Relaxed point defects in Ge2CdLi4TeSe6 (Cc)

Each is one defect in a periodic cell, named by the atoms that it adds and removes. Nearby atoms may have rearranged, and its site needn't be the most stable one. Unless it was free, the lattice is the bulk crystal's, which may come from another functional.

Se in place of one Li atom (Cd4Ge8Li15Se25Te4, charge +2, atomic moments summing to 0.6 μB), loosely relaxed in r2SCAN:
56
Lattice="-9.1466 3.5897 -0.0128 0.6068 0 -10.7825 -9.1466 -10.7691 -0.0128" pbc="T T T"
Ge -8.59 -9.597 -10.645
Se -5.016 -6.223 -10.391
Se -5.202 1.041 -10.369
Ge -4.571 -1.166 -10.056
Ge -13.663 -4.935 -10.032
Se -10.437 -1.213 -9.856
Se -10.435 -8.435 -9.833
Li -9.897 1.282 -9.318
Li -9.935 -6.01 -9.179
Te -6.609 -2.511 -9.057
Te -15.748 -6.075 -8.946
Se -2.935 -1.485 -8.377
Se -12.076 -5.036 -8.309
Li -6.065 -5.2 -8.231
Li -6.061 1.919 -8.19
Cd -11.31 -2.55 -7.715
Cd -2.194 0.943 -7.667
Se -8.237 -6.028 -7.342
Se -8.283 1.155 -7.345
Li -7.401 -1.086 -6.667
Se -13.324 -8.389 -6.605
Li -7.433 -8.255 -6.573
Se -4.203 -4.771 -6.609
Li -12.736 -5.955 -6.02
Li -3.57 -2.309 -6.049
Se -9.351 -9.773 -5.905
Se -9.363 -2.547 -5.906
Ge -8.89 -4.806 -5.487
Ge -8.875 2.322 -5.432
Se -14.634 -4.613 -5.013
Se -5.477 -1.027 -5.029
Ge -4.875 -5.987 -4.702
Ge -4.885 1.195 -4.68
Se -10.686 -5.946 -4.46
Se -10.73 1.238 -4.458
Li -10.28 -8.399 -4.008
Li -10.235 -1.218 -3.899
Te -6.911 -4.581 -3.713
Te -6.943 2.448 -3.633
Se -12.397 -9.268 -2.989
Se -12.416 -2.102 -3.004
Li -15.374 -5.669 -2.898
Li -6.347 -1.808 -2.818
Cd -11.725 -4.568 -2.461
Cd -2.509 -0.956 -2.383
Se -8.59 -1.151 -1.948
Se -8.446 -8.391 -1.846
Se -13.591 -6.061 -1.184
Se -4.502 -2.32 -1.218
Li -7.679 1.075 -1.245
Se -7.855 -6.244 -0.909
Li -12.946 -1.113 -0.758
Li -13.042 -8.541 -0.662
Se -9.639 2.599 -0.599
Se -9.928 -4.524 -0.423
Ge -9.16 -2.275 -0.018

Se in place of one Li atom (Cd4Ge8Li15Se25Te4, charge -2, atomic moments summing to 0.6 μB), loosely relaxed in r2SCAN:
56
Lattice="-9.1466 3.5897 -0.0128 0.6068 0 -10.7825 -9.1466 -10.7691 -0.0128" pbc="T T T"
Se -5.171 1.07 -10.389
Se -5.185 -6.174 -10.239
Ge -4.601 -1.157 -10.069
Se -10.399 -8.305 -9.922
Ge -13.68 -4.822 -9.914
Se -10.481 -1.163 -9.864
Li -9.767 -5.913 -9.396
Li -9.921 1.231 -9.138
Te -6.672 -2.387 -9.027
Te -15.579 -6.129 -8.771
Se -11.892 -5.009 -8.355
Se -2.999 -1.453 -8.336
Li -6.078 -5.087 -8.168
Li -5.957 1.995 -8.176
Cd -2.141 1.015 -7.921
Cd -11.296 -2.538 -7.715
Se -8.246 -5.978 -7.294
Se -8.186 1.174 -7.27
Li -7.363 -8.231 -6.583
Li -7.397 -1.082 -6.609
Se -13.239 -8.478 -6.52
Se -4.166 -4.752 -6.549
Li -12.797 -5.909 -6.177
Se -9.369 -9.751 -6.078
Li -3.576 -2.296 -6.004
Se -9.354 -2.499 -5.869
Ge -8.878 -4.776 -5.406
Ge -8.839 2.409 -5.41
Se -14.583 -4.589 -4.979
Se -5.523 -1.124 -4.975
Ge -4.909 -5.94 -4.633
Ge -4.933 1.105 -4.614
Se -10.825 -5.767 -4.498
Li -10.649 -8.3 -4.367
Se -10.705 1.316 -4.438
Li -10.227 -1.159 -3.844
Te -6.999 -4.775 -3.572
Te -6.882 2.57 -3.634
Se -12.432 -9.386 -2.949
Se -12.42 -2.063 -2.93
Li -6.413 -2.087 -2.831
Se -8.958 -9.006 -2.66
Li -15.529 -5.297 -2.746
Cd -11.605 -4.525 -2.23
Cd -2.306 -0.983 -2.156
Se -8.527 -1.073 -1.947
Se -7.72 -7.416 -1.159
Se -4.505 -2.343 -1.193
Li -7.755 1.183 -1.225
Se -13.627 -5.921 -1.15
Li -13 -8.387 -0.663
Se -9.512 -4.509 -0.607
Li -13.144 -1.225 -0.638
Se -9.666 2.466 -0.3
Ge -9.009 -9.411 -0.114
Ge -9.228 -2.26 -0.067

Se in place of one Cd atom (Cd3Ge8Li16Se25Te4, charge +2), relaxed in r2SCAN:
56
Lattice="-9.1466 3.5897 -0.0128 0.6068 0 -10.7825 -9.1466 -10.7691 -0.0128" pbc="T T T"
Se -5.179 -6.052 -10.405
Se -5.204 1.013 -10.408
Ge -13.793 -4.681 -10.109
Ge -4.542 -1.177 -10.065
Se -10.436 -8.433 -9.858
Se -10.356 -1.301 -9.837
Li -9.902 -6.004 -9.289
Li -9.896 1.333 -9.256
Te -15.737 -6.045 -9.01
Te -6.573 -2.505 -9.019
Li -6.1 -5.206 -8.252
Se -12.06 -4.87 -8.312
Se -2.947 -1.498 -8.346
Li -6.054 1.957 -8.245
Se -11.323 -2.551 -7.73
Cd -2.154 0.957 -7.715
Se -8.256 -6.128 -7.37
Se -8.271 1.2 -7.34
Li -7.382 -1.015 -6.73
Se -13.326 -8.402 -6.643
Li -7.426 -8.359 -6.6
Se -4.208 -4.835 -6.549
Li -12.755 -5.987 -5.978
Se -9.422 -2.678 -6.017
Li -3.555 -2.239 -5.997
Se -9.393 -9.761 -5.875
Ge -8.913 -5.011 -5.477
Ge -8.871 2.352 -5.416
Se -14.665 -4.671 -4.959
Se -5.533 -1.025 -5.027
Ge -4.893 1.199 -4.697
Ge -4.918 -6.066 -4.612
Se -10.738 -6.013 -4.425
Se -10.716 1.239 -4.435
Li -10.279 -1.21 -3.92
Li -10.195 -8.494 -3.826
Te -6.946 -4.572 -3.765
Te -6.931 2.456 -3.634
Se -12.428 -9.285 -2.987
Se -12.417 -2.14 -2.974
Li -15.489 -5.659 -2.78
Li -6.346 -1.771 -2.777
Cd -11.6 -4.57 -2.325
Cd -2.453 -0.94 -2.322
Se -8.504 -8.334 -1.921
Se -8.671 -1.17 -1.904
Li -7.676 -6.062 -1.311
Se -4.471 -2.362 -1.208
Li -7.739 1.095 -1.239
Se -13.569 -5.947 -1.11
Li -13.055 -8.486 -0.66
Li -13.036 -1.202 -0.678
Se -9.649 -4.681 -0.508
Se -9.654 2.601 -0.507
Ge -9.165 -9.501 -0.029
Ge -9.077 -2.471 -0.032

Se in place of one Cd atom (Cd3Ge8Li16Se25Te4, charge +1, atomic moments summing to 0.6 μB), loosely relaxed in r2SCAN:
56
Lattice="-9.1466 3.5897 -0.0128 0.6068 0 -10.7825 -9.1466 -10.7691 -0.0128" pbc="T T T"
Se -5.257 -6.118 -10.41
Se -5.224 1.019 -10.403
Ge -13.827 -4.75 -10.145
Ge -4.555 -1.172 -10.061
Se -10.453 -8.439 -9.861
Se -10.329 -1.337 -9.845
Li -9.924 -6.007 -9.241
Li -9.911 1.337 -9.213
Te -15.804 -6.049 -9.018
Te -6.559 -2.545 -9.031
Se -12.144 -4.995 -8.436
Se -2.96 -1.465 -8.334
Li -5.978 -5.26 -8.173
Li -6.044 2.009 -8.238
Se -10.909 -2.759 -7.941
Cd -2.175 0.985 -7.702
Se -8.242 -5.935 -7.338
Se -8.242 1.192 -7.334
Li -7.355 -1.047 -6.693
Se -13.32 -8.354 -6.613
Li -7.468 -8.223 -6.625
Se -4.166 -4.818 -6.498
Li -12.753 -5.878 -6.03
Li -3.557 -2.334 -6.014
Se -9.38 -9.749 -5.891
Se -9.323 -2.492 -5.81
Ge -8.861 -4.814 -5.414
Ge -8.864 2.358 -5.421
Se -14.681 -4.619 -5.008
Se -5.468 -1.021 -5.036
Ge -4.875 1.204 -4.69
Ge -4.915 -6.007 -4.615
Se -10.721 -5.913 -4.475
Se -10.714 1.258 -4.444
Li -10.231 -8.407 -3.883
Li -10.335 -1.189 -3.821
Te -6.945 -4.64 -3.608
Te -6.933 2.441 -3.632
Se -12.415 -9.27 -2.978
Li -15.539 -5.643 -2.875
Se -12.451 -2.15 -2.899
Li -6.315 -1.9 -2.844
Cd -11.649 -4.598 -2.337
Cd -2.459 -0.933 -2.339
Se -8.562 -8.396 -1.946
Se -8.592 -1.222 -1.926
Li -7.753 -6.14 -1.291
Se -13.666 -5.981 -1.211
Se -4.454 -2.361 -1.192
Li -7.755 1.06 -1.242
Li -13.079 -8.456 -0.659
Li -13.123 -1.231 -0.634
Se -9.696 -4.713 -0.504
Se -9.689 2.555 -0.499
Ge -9.05 -2.514 -0.064
Ge -9.2 -9.542 -0.033

Se in place of one Ge atom (Cd4Ge7Li16Se25Te4, charge +2), loosely relaxed in r2SCAN:
56
Lattice="-9.1466 3.5897 -0.0128 0.6068 0 -10.7825 -9.1466 -10.7691 -0.0128" pbc="T T T"
Se -5.09 1.037 -10.418
Se -5.112 -6.117 -10.256
Ge -4.58 -1.205 -10.101
Ge -13.663 -4.752 -9.942
Se -10.438 -1.275 -9.9
Se -10.398 -8.379 -9.843
Li -9.973 1.22 -9.394
Li -9.827 -5.931 -9.197
Te -6.644 -2.434 -9.055
Te -15.74 -6.091 -9.033
Se -2.994 -1.63 -8.38
Li -6.124 1.936 -8.317
Li -6.013 -5.075 -8.164
Se -12.062 -5.034 -8.215
Cd -2.187 0.832 -7.923
Cd -11.228 -2.589 -7.721
Se -8.343 1.17 -7.436
Se -8.087 -6.09 -7.205
Se -13.314 -8.57 -6.787
Li -7.44 -1.04 -6.698
Li -7.504 -8.494 -6.627
Se -4.091 -4.6 -6.505
Li -12.782 -6.232 -6.075
Se -9.553 -9.728 -5.981
Se -9.311 -2.603 -5.876
Li -3.572 -2.096 -5.922
Ge -8.961 2.418 -5.597
Ge -8.893 -4.874 -5.409
Se -5.615 -0.975 -4.966
Se -15.023 -5.801 -4.829
Ge -4.806 1.181 -4.779
Se -4.869 -5.941 -4.726
Se -10.777 -5.95 -4.492
Se -10.645 1.267 -4.425
Li -10.211 -8.407 -3.886
Te -15.961 -7.97 -3.945
Li -10.178 -1.206 -3.933
Te -6.978 -4.804 -3.503
Se -12.418 -9.244 -3.033
Se -12.425 -2.091 -2.991
Li -6.405 -1.937 -2.794
Li -15.452 -5.142 -2.49
Cd -11.619 -4.616 -2.352
Cd -2.477 -0.905 -2.346
Se -8.578 -1.029 -1.954
Se -8.617 -8.255 -1.897
Se -4.478 -2.352 -1.252
Se -13.58 -5.909 -1.102
Li -7.754 1.12 -0.997
Li -7.705 -6.195 -0.919
Li -12.983 -8.398 -0.689
Se -9.565 -4.539 -0.67
Li -13.096 -1.174 -0.636
Se -9.683 2.631 -0.539
Ge -9.148 -2.283 -0.084
Ge -9.164 -9.494 -0.013

Se in place of one Ge atom (Cd4Ge7Li16Se25Te4, charge +1, atomic moments summing to 0.6 μB), loosely relaxed in r2SCAN:
56
Lattice="-9.1466 3.5897 -0.0128 0.6068 0 -10.7825 -9.1466 -10.7691 -0.0128" pbc="T T T"
Se -5.142 1.03 -10.461
Se -5.164 -6.132 -10.368
Ge -4.594 -1.204 -10.113
Ge -13.705 -4.757 -9.989
Se -10.443 -8.381 -9.87
Se -10.421 -1.19 -9.905
Li -9.963 1.28 -9.344
Te -6.631 -2.46 -9.051
Te -15.784 -6.069 -9.038
Li -9.885 -5.989 -9.013
Se -3.007 -1.57 -8.378
Li -6.108 1.966 -8.337
Li -5.957 -5.139 -8.171
Se -12.146 -5.028 -8.223
Cd -2.21 0.88 -7.9
Cd -11.162 -2.618 -7.798
Se -8.31 1.185 -7.414
Se -8.075 -6.095 -7.177
Se -13.324 -8.502 -6.769
Li -7.416 -1.048 -6.695
Li -7.478 -8.469 -6.586
Se -3.929 -4.682 -6.607
Se -9.543 -9.717 -5.981
Li -12.83 -6.139 -6.028
Se -9.273 -2.628 -5.937
Li -3.568 -2.181 -5.936
Ge -8.931 2.436 -5.571
Ge -8.846 -4.879 -5.339
Se -5.59 -0.954 -4.965
Se -13.76 -2.505 -4.852
Se -15.024 -5.74 -4.762
Ge -4.823 1.222 -4.77
Se -10.795 -5.94 -4.501
Se -10.61 1.253 -4.416
Li -10.103 -1.253 -3.978
Li -10.214 -8.364 -3.894
Te -15.954 -7.893 -3.908
Te -7.083 -4.796 -3.432
Se -12.405 -9.253 -3.036
Se -12.273 -2.151 -3.028
Li -6.398 -2.094 -2.847
Li -15.379 -4.712 -2.512
Cd -2.493 -0.927 -2.355
Cd -11.558 -4.654 -2.31
Se -8.626 -8.254 -1.904
Se -8.553 -1.194 -1.949
Se -13.66 -5.902 -1.165
Se -4.476 -2.373 -1.248
Li -7.871 -6.063 -0.995
Li -7.836 1.015 -1.021
Li -13.033 -8.38 -0.719
Li -13.061 -1.233 -0.705
Se -9.701 2.627 -0.542
Se -9.778 -4.602 -0.351
Ge -9.187 -9.488 -0.029
Ge -9.193 -2.346 -0.036

Te in place of one Li atom (Cd4Ge8Li15Se24Te5, charge +1), loosely relaxed in r2SCAN:
56
Lattice="-9.1466 3.5897 -0.0128 0.6068 0 -10.7825 -9.1466 -10.7691 -0.0128" pbc="T T T"
Ge -8.558 -9.472 -10.656
Se -13.88 -2.682 -10.434
Se -5.29 0.937 -10.389
Ge -4.604 -1.263 -10.107
Ge -13.569 -4.959 -10.006
Se -10.49 -8.471 -9.796
Se -10.346 -1.039 -9.769
Li -9.845 1.449 -9.348
Te -6.625 -2.723 -9.184
Li -9.887 -6.092 -9.124
Te -15.725 -6.01 -8.938
Se -2.971 -1.531 -8.402
Li -5.882 -5.433 -8.25
Se -12.037 -5.144 -8.228
Li -6.076 1.977 -8.233
Cd -11.288 -2.608 -7.772
Cd -2.222 0.893 -7.651
Se -8.15 -5.971 -7.354
Se -8.271 1.187 -7.348
Li -7.391 -1.118 -6.749
Se -13.346 -8.416 -6.616
Li -7.446 -8.231 -6.558
Se -4.141 -4.778 -6.637
Li -12.786 -6 -5.999
Se -9.344 -2.544 -5.956
Li -3.594 -2.314 -6.044
Se -9.379 -9.755 -5.883
Ge -8.795 -4.775 -5.474
Ge -8.86 2.343 -5.426
Se -14.623 -4.615 -5.008
Se -5.521 -1.028 -5.029
Ge -4.899 -5.951 -4.735
Ge -4.909 1.184 -4.684
Se -10.671 -5.956 -4.582
Se -10.718 1.244 -4.466
Li -10.239 -1.242 -3.968
Li -10.255 -8.346 -3.944
Te -6.934 -4.744 -3.661
Te -6.928 2.519 -3.631
Se -12.394 -2.146 -3.066
Se -12.409 -9.265 -2.998
Li -6.384 -2.062 -2.9
Li -15.45 -5.418 -2.791
Cd -11.821 -4.664 -2.614
Cd -2.486 -0.942 -2.388
Se -8.599 -1.252 -2.004
Se -8.484 -8.007 -1.68
Se -4.468 -2.359 -1.277
Li -7.718 1.007 -1.336
Se -13.638 -6.144 -1.184
Li -12.766 -1.113 -0.786
Li -13.096 -8.615 -0.651
Se -9.569 2.716 -0.658
Se -10.342 -4.401 -0.356
Te -7.963 -5.886 -0.306
Ge -9.274 -2.28 -0.05

Te in place of one Li atom (Cd4Ge8Li15Se24Te5, charge +3), relaxed in r2SCAN:
56
Lattice="-9.1466 3.5897 -0.0128 0.6068 0 -10.7825 -9.1466 -10.7691 -0.0128" pbc="T T T"
Ge -8.483 -2.243 -10.773
Ge -8.609 -9.636 -10.592
Se -5.199 1.033 -10.368
Se -5.154 -6.215 -10.305
Ge -13.726 -4.971 -10.025
Ge -4.534 -1.158 -10.047
Se -10.449 -1.298 -9.903
Se -10.456 -8.462 -9.834
Li -9.903 1.234 -9.336
Li -9.994 -6.075 -9.142
Te -6.585 -2.481 -9.015
Te -15.764 -6.134 -8.904
Se -2.909 -1.499 -8.372
Se -12.111 -5.003 -8.332
Li -6.049 1.842 -8.165
Li -6.15 -5.136 -8.14
Cd -11.316 -2.534 -7.719
Cd -2.199 0.933 -7.642
Se -8.301 1.137 -7.357
Se -8.291 -6.057 -7.319
Se -13.314 -8.363 -6.614
Se -4.186 -4.76 -6.625
Li -7.414 -1.069 -6.629
Li -7.419 -8.267 -6.544
Li -12.695 -5.955 -5.984
Li -3.553 -2.291 -6.043
Se -9.339 -9.785 -5.915
Se -9.404 -2.536 -5.91
Ge -8.931 -4.787 -5.501
Ge -8.883 2.308 -5.445
Se -14.612 -4.595 -4.983
Se -5.463 -1.012 -5.039
Ge -4.822 -5.983 -4.716
Ge -4.876 1.214 -4.697
Se -10.732 1.234 -4.452
Se -10.631 -5.963 -4.368
Li -10.27 -8.462 -4.005
Te -6.819 -4.402 -3.89
Li -10.235 -1.201 -3.885
Te -6.952 2.422 -3.645
Se -12.406 -9.254 -2.99
Se -12.415 -2.084 -2.971
Li -15.384 -5.744 -2.914
Li -6.262 -1.635 -2.772
Cd -11.767 -4.557 -2.451
Cd -2.515 -0.943 -2.398
Se -8.563 -1.177 -1.952
Se -8.487 -8.51 -1.869
Te -7.746 -6.037 -1.351
Se -13.6 -6.045 -1.179
Se -4.484 -2.334 -1.2
Li -7.677 1.073 -1.237
Li -13.054 -8.551 -0.671
Li -13.021 -1.138 -0.723
Se -9.644 2.587 -0.609
Se -9.843 -4.572 -0.389

Te in place of one Li atom (Cd4Ge8Li15Se24Te5, charge -1), loosely relaxed in r2SCAN:
56
Lattice="-9.1466 3.5897 -0.0128 0.6068 0 -10.7825 -9.1466 -10.7691 -0.0128" pbc="T T T"
Ge -8.611 -9.575 -10.752
Se -5.367 -6.188 -10.582
Se -5.179 1.075 -10.466
Ge -13.848 -4.779 -10.078
Ge -4.607 -1.139 -10.073
Se -10.468 -8.41 -9.862
Se -10.482 -1.299 -9.802
Li -10.143 -5.875 -9.227
Li -9.96 1.161 -9.239
Te -6.629 -2.477 -9.064
Te -15.864 -6.068 -8.978
Li -5.854 -5.152 -8.373
Se -2.987 -1.482 -8.369
Li -6.049 1.991 -8.284
Se -12.39 -5.066 -8.247
Cd -2.201 0.958 -7.765
Cd -11.339 -2.753 -7.687
Se -8.109 -5.793 -7.593
Se -8.216 1.076 -7.38
Se -13.303 -8.438 -6.688
Li -7.507 -8.082 -6.742
Se -4.083 -4.737 -6.618
Li -7.442 -1.172 -6.633
Se -9.328 -9.826 -6.015
Li -3.563 -2.303 -6.032
Se -9.415 -2.608 -5.872
Ge -8.557 -4.786 -5.551
Ge -8.814 2.296 -5.499
Se -5.494 -1.046 -5.015
Se -14.864 -4.31 -4.917
Te -12.253 -5.479 -4.753
Ge -4.841 1.174 -4.772
Ge -4.828 -5.748 -4.615
Se -10.662 1.212 -4.489
Se -9.744 -6.277 -4.201
Li -10.153 -8.772 -3.937
Li -10.16 -1.25 -3.857
Te -6.745 -4.322 -3.703
Te -6.889 2.471 -3.697
Se -12.383 -9.374 -3.025
Se -12.388 -1.82 -2.9
Li -15.523 -5.587 -2.825
Li -6.305 -1.688 -2.761
Cd -11.83 -4.354 -2.268
Cd -2.466 -1.04 -2.34
Se -8.61 -8.487 -1.92
Se -8.581 -1.131 -1.881
Li -7.915 -6.054 -1.586
Li -7.765 1.157 -1.251
Se -13.71 -5.976 -1.163
Se -4.509 -2.373 -1.171
Li -13.015 -8.42 -0.742
Li -13.151 -1.245 -0.562
Se -9.804 -4.601 -0.546
Se -9.741 2.528 -0.453
Ge -9.238 -2.375 -0.021

Te in place of one Li atom (Cd4Ge8Li15Se24Te5, charge -3), loosely relaxed in r2SCAN:
56
Lattice="-9.1466 3.5897 -0.0128 0.6068 0 -10.7825 -9.1466 -10.7691 -0.0128" pbc="T T T"
Ge -8.606 -9.567 -10.761
Se -5.43 -6.222 -10.698
Se -5.192 1.113 -10.392
Ge -13.843 -4.752 -10.093
Ge -4.601 -1.117 -10.013
Se -10.442 -8.341 -9.889
Se -10.364 -1.217 -9.76
Li -10.144 -5.746 -9.292
Li -9.956 1.215 -9.182
Te -15.87 -6.057 -8.966
Te -6.608 -2.519 -9.041
Li -5.981 -5.244 -8.499
Se -12.374 -5.001 -8.263
Se -2.93 -1.322 -8.342
Li -6.072 2.032 -8.232
Cd -11.375 -9.663 -7.781
Cd -11.34 -2.626 -7.684
Se -8.227 -5.805 -7.58
Se -8.21 1.085 -7.324
Se -4.121 -4.558 -7.114
Li -7.583 -8.122 -6.755
Se -13.357 -8.396 -6.612
Li -7.488 -1.222 -6.587
Li -3.567 -2.381 -6.111
Se -9.395 -9.821 -5.976
Se -9.456 -2.611 -5.78
Ge -8.495 -4.778 -5.488
Ge -8.861 2.302 -5.454
Se -15.078 -4.646 -4.958
Se -5.475 -1.108 -5.006
Ge -13.548 -2.503 -4.934
Te -12.466 -5.495 -4.69
Ge -4.877 1.123 -4.735
Se -10.697 1.175 -4.477
Se -9.789 -6.182 -4.127
Li -10.191 -8.658 -3.923
Te -6.488 -4.507 -3.886
Li -10.161 -1.262 -3.691
Te -6.938 2.373 -3.635
Se -12.399 -9.421 -2.997
Li -15.507 -5.721 -2.821
Li -6.287 -2.003 -2.805
Se -12.351 -1.609 -2.642
Cd -11.856 -4.139 -2.297
Cd -2.495 -1.104 -2.32
Se -8.586 -8.542 -1.944
Se -8.413 -1.108 -1.903
Li -7.96 -6.009 -1.845
Se -13.657 -5.953 -1.157
Li -7.75 1.149 -1.185
Se -4.493 -2.39 -1.081
Li -13.032 -8.394 -0.732
Se -9.779 -4.528 -0.597
Se -9.752 2.526 -0.426
Li -13.097 -1.23 -0.34
Ge -9.168 -2.311 -0.045

Te in place of one Li atom (Cd4Ge8Li15Se24Te5, charge +2, atomic moments summing to 0.6 μB), loosely relaxed in r2SCAN:
56
Lattice="-9.1466 3.5897 -0.0128 0.6068 0 -10.7825 -9.1466 -10.7691 -0.0128" pbc="T T T"
Ge -8.559 -9.442 -10.629
Se -13.844 -2.666 -10.377
Se -5.291 0.925 -10.373
Ge -4.584 -1.265 -10.11
Ge -13.582 -4.969 -10.014
Se -10.481 -8.428 -9.792
Se -10.335 -1.064 -9.743
Li -9.827 1.455 -9.37
Te -6.605 -2.78 -9.238
Li -9.937 -6.041 -9.117
Te -15.729 -6 -8.921
Se -2.958 -1.546 -8.41
Li -5.913 -5.474 -8.205
Se -12.056 -5.103 -8.227
Li -6.096 1.952 -8.219
Cd -11.323 -2.578 -7.747
Cd -2.233 0.892 -7.668
Se -8.288 1.137 -7.353
Se -8.18 -6.05 -7.341
Li -7.367 -1.139 -6.751
Se -13.349 -8.412 -6.632
Se -4.188 -4.771 -6.58
Li -7.442 -8.28 -6.505
Li -12.783 -6.007 -5.994
Se -9.344 -2.564 -5.958
Li -3.58 -2.295 -6.04
Se -9.377 -9.794 -5.917
Ge -8.876 -4.81 -5.506
Ge -8.869 2.308 -5.44
Se -5.506 -1.022 -5.034
Se -14.633 -4.62 -4.943
Ge -4.882 -5.978 -4.679
Ge -4.906 1.196 -4.696
Se -10.676 -5.993 -4.53
Se -10.728 1.235 -4.458
Li -10.253 -8.415 -3.984
Li -10.253 -1.24 -3.97
Te -6.926 -4.586 -3.706
Te -6.939 2.484 -3.645
Se -12.416 -9.239 -3.006
Se -12.394 -2.146 -3.016
Li -15.477 -5.554 -2.785
Li -6.363 -1.851 -2.835
Cd -11.889 -4.679 -2.607
Cd -2.477 -0.909 -2.411
Se -8.641 -1.206 -1.995
Se -8.46 -8.039 -1.712
Se -4.447 -2.338 -1.291
Li -7.721 1.036 -1.309
Se -13.642 -6.166 -1.17
Li -12.744 -1.068 -0.754
Se -9.557 2.769 -0.679
Li -13.092 -8.647 -0.641
Te -7.818 -5.799 -0.57
Se -10.251 -4.446 -0.424
Ge -9.269 -2.279 -0.052

Te in place of one Li atom (Cd4Ge8Li15Se24Te5, charge -2, atomic moments summing to 0.6 μB), loosely relaxed in r2SCAN:
56
Lattice="-9.1466 3.5897 -0.0128 0.6068 0 -10.7825 -9.1466 -10.7691 -0.0128" pbc="T T T"
Ge -8.616 -9.566 -10.763
Se -5.394 -6.203 -10.661
Se -5.178 1.092 -10.404
Ge -13.837 -4.762 -10.105
Ge -4.6 -1.134 -10.03
Se -10.461 -8.385 -9.859
Se -10.413 -1.255 -9.79
Li -10.144 -5.818 -9.268
Li -9.952 1.196 -9.207
Te -15.858 -6.061 -8.991
Te -6.615 -2.5 -9.039
Li -5.902 -5.204 -8.449
Se -12.38 -5.035 -8.272
Se -2.961 -1.428 -8.338
Li -6.056 2.019 -8.236
Cd -11.306 -2.699 -7.707
Cd -2.231 1.013 -7.748
Se -8.162 -5.78 -7.604
Se -8.217 1.104 -7.344
Li -7.584 -8.103 -6.802
Se -4.091 -4.72 -6.826
Se -13.328 -8.402 -6.63
Li -7.453 -1.169 -6.612
Li -3.578 -2.381 -6.051
Se -9.376 -9.814 -5.981
Se -9.409 -2.59 -5.842
Ge -8.512 -4.762 -5.532
Ge -8.846 2.309 -5.46
Se -15.067 -4.523 -4.961
Se -5.483 -1.069 -5.011
Te -12.381 -5.428 -4.75
Ge -13.774 -2.4 -4.755
Ge -4.864 1.156 -4.741
Se -10.682 1.19 -4.474
Se -9.806 -6.172 -4.181
Li -10.201 -8.665 -3.935
Te -6.613 -4.421 -3.796
Li -10.123 -1.262 -3.77
Te -6.919 2.421 -3.651
Se -12.399 -9.391 -2.998
Li -15.529 -5.665 -2.82
Li -6.286 -1.872 -2.792
Se -12.328 -1.715 -2.761
Cd -11.828 -4.25 -2.271
Cd -2.478 -1.067 -2.329
Se -8.61 -8.511 -1.942
Se -8.467 -1.118 -1.884
Li -7.957 -6.023 -1.763
Se -13.677 -5.968 -1.178
Li -7.746 1.155 -1.2
Se -4.494 -2.379 -1.119
Li -13.027 -8.408 -0.721
Se -9.778 -4.573 -0.565
Li -13.118 -1.237 -0.459
Se -9.745 2.528 -0.439
Ge -9.19 -2.347 -0.036

Te in place of one Cd atom (Cd3Ge8Li16Se24Te5, charge +2), loosely relaxed in r2SCAN:
56
Lattice="-9.1466 3.5897 -0.0128 0.6068 0 -10.7825 -9.1466 -10.7691 -0.0128" pbc="T T T"
Se -5.217 1.017 -10.43
Se -4.838 -6.189 -10.061
Ge -4.533 -1.163 -10.076
Ge -13.71 -4.946 -9.994
Se -10.255 -1.113 -9.956
Se -10.43 -8.446 -9.871
Li -9.834 -6.039 -9.315
Li -9.837 1.453 -9.318
Te -6.569 -2.493 -9.058
Te -15.794 -6.102 -8.97
Se -2.912 -1.483 -8.382
Se -12.03 -5.235 -8.261
Li -6.066 1.911 -8.247
Li -6.166 -5.161 -8.135
Te -11.606 -2.574 -7.998
Cd -2.147 0.976 -7.704
Se -8.297 -6.132 -7.327
Se -8.293 1.192 -7.348
Se -13.336 -8.398 -6.661
Li -7.472 -1.059 -6.728
Li -7.461 -8.355 -6.568
Se -4.287 -4.725 -6.457
Se -9.626 -2.666 -6.123
Li -3.526 -2.179 -6.025
Li -12.792 -6.03 -5.894
Se -9.41 -9.765 -5.839
Ge -9.003 -4.947 -5.486
Ge -8.876 2.342 -5.42
Se -5.533 -1.019 -5.09
Se -14.683 -4.639 -4.977
Ge -4.891 1.195 -4.722
Ge -4.99 -6.031 -4.565
Se -10.763 -6.022 -4.388
Se -10.72 1.221 -4.449
Li -10.337 -1.241 -3.941
Li -10.121 -8.459 -3.753
Te -7.025 -4.557 -3.734
Te -6.923 2.465 -3.645
Se -12.417 -9.286 -3.018
Se -12.469 -2.166 -2.931
Li -6.283 -1.827 -2.856
Li -15.524 -5.627 -2.803
Cd -2.465 -0.945 -2.361
Cd -11.609 -4.596 -2.288
Se -8.577 -1.214 -2.032
Se -8.424 -8.164 -1.826
Li -7.728 1.055 -1.306
Se -13.611 -6.01 -1.16
Se -4.469 -2.358 -1.217
Li -7.515 -5.922 -1.106
Li -13.05 -8.514 -0.689
Li -12.957 -1.154 -0.685
Se -9.612 2.646 -0.606
Se -9.64 -4.622 -0.481
Ge -9.048 -2.391 -0.096
Ge -9.142 -9.472 -0.045
